Relaxed structures from a DFT study of atomic O adsorbed on GaN(0001), with NH2 on three in four of the top Ga atoms and NH3 on the rest

They can include metastable forms and reference structures, such as a clean host or a free molecule. Learned potentials proposed many of the starting structures, and made any amorphous part.

A slab (Ga48H36N60O), relaxed in r2SCAN+rVV10 with the first 57 atoms held:
145
Lattice="11.0056 0 0 -5.5028 9.5311 0 0 0 29" pbc="T T F"
H 1.828 0.011 5
H -0.904 1.588 5
H 1.828 3.165 5
H 7.331 3.188 5
H 4.598 4.766 5
H 7.33 6.342 5
H 1.827 6.365 5
H -0.904 7.942 5
H 1.828 9.52 5
N 7.339 0.003 6.02
N 4.586 1.588 5.954
N 10.085 1.588 6.02
N 1.836 3.18 6.02
N 7.339 3.174 6.02
N -0.917 4.766 5.954
N 4.582 4.766 6.02
N -3.667 6.357 6.02
N 1.836 6.351 6.02
N -0.921 7.942 6.02
N 4.586 7.943 5.954
N -3.667 9.528 6.02
Ga 3.708 0.068 6.603
Ga 0.917 1.588 6.64
Ga 6.341 1.589 6.604
Ga 3.708 3.109 6.603
Ga -1.795 3.245 6.604
Ga 0.839 4.766 6.603
Ga 6.42 4.766 6.64
Ga -1.795 6.286 6.603
Ga 3.708 6.422 6.603
Ga 0.917 7.943 6.64
Ga 6.342 7.943 6.603
Ga 3.708 9.463 6.604
N 3.668 0 8.56
N 9.171 0 8.56
N 0.917 1.589 8.56
N 6.42 1.589 8.56
N -1.834 3.177 8.56
N 3.668 3.177 8.56
N 0.917 4.766 8.56
N 6.42 4.766 8.56
N -1.834 6.354 8.56
N 3.668 6.354 8.56
N -4.586 7.943 8.56
N 0.917 7.943 8.56
Ga 1.834 0 9.198
Ga 7.337 0 9.198
Ga -0.917 1.589 9.198
Ga 4.586 1.589 9.198
Ga 1.834 3.177 9.198
Ga 7.337 3.177 9.198
Ga -0.917 4.766 9.198
Ga 4.586 4.766 9.198
Ga -3.668 6.354 9.198
Ga 1.834 6.354 9.198
Ga -0.917 7.943 9.198
Ga 4.586 7.943 9.198
N 1.83 0.003 11.14
N -0.913 1.589 11.138
N 4.586 1.592 11.144
N 1.831 3.173 11.138
N 7.333 3.182 11.139
N -0.918 4.765 11.145
N 4.592 4.771 11.139
N -3.667 6.35 11.141
N 1.831 6.355 11.137
N -0.915 7.944 11.145
N 4.587 7.942 11.145
N 1.834 9.527 11.138
Ga 3.662 0.004 11.776
Ga 9.171 0.004 11.783
Ga 0.915 1.589 11.804
Ga 6.427 1.589 11.781
Ga 3.665 3.188 11.777
Ga 9.168 3.172 11.785
Ga 0.92 4.764 11.789
Ga 6.421 4.768 11.808
Ga -1.836 6.352 11.788
Ga 3.663 6.352 11.786
Ga -4.58 7.939 11.787
Ga 0.923 7.941 11.794
N 3.66 0.01 13.728
N 9.169 0.004 13.725
N 0.915 1.587 13.745
N 6.426 1.585 13.724
N 3.667 3.196 13.717
N 9.162 3.165 13.722
N 0.923 4.76 13.727
N 6.423 4.771 13.749
N -1.829 6.353 13.743
N 3.653 6.353 13.729
N -4.578 7.935 13.728
N 0.919 7.942 13.737
Ga 4.587 1.608 14.278
Ga -0.912 4.745 14.325
Ga -0.917 7.943 14.318
Ga 4.584 7.94 14.295
Ga 1.819 0.002 14.399
Ga 10.088 1.586 14.402
Ga 1.833 3.174 14.397
Ga 7.336 3.181 14.399
Ga 4.589 4.777 14.392
Ga -3.668 6.352 14.429
Ga 1.822 6.352 14.417
Ga 1.837 9.529 14.393
N 1.91 0.002 16.316
N 10.111 1.47 16.314
N 4.584 1.719 16.284
N 1.76 3.163 16.308
N 7.385 3.211 16.311
N -0.921 4.699 16.281
N 4.604 4.7 16.31
N 1.856 6.43 16.323
N 7.287 6.394 16.335
N 4.582 7.949 16.29
N -0.937 8.218 16.306
N 1.71 9.503 16.307
H 4.589 2.728 16.53
H -1.758 8.797 16.523
H -0.114 8.803 16.513
H 1.867 2.212 16.647
H -1.765 4.202 16.59
H -0.081 4.2 16.597
H 3.73 7.471 16.616
H 5.426 7.458 16.62
H 1.84 8.542 16.625
H 4.59 8.934 16.599
H 1.076 0.446 16.693
H 7.991 0.459 16.741
H 3.741 1.271 16.657
H 5.424 1.261 16.654
H -0.123 2.042 16.654
H 9.303 1.951 16.699
H 7.356 2.271 16.691
H 2.555 3.645 16.716
H 6.532 3.63 16.672
H 3.799 5.194 16.687
H 5.386 5.253 16.655
H 7.328 5.434 16.671
H 1.89 5.488 16.702
H -0.925 5.711 16.664
H -2.85 6.771 16.735
H 0.96 6.759 16.709
H -3.677 8.577 16.661
O -0.919 7.135 17.211
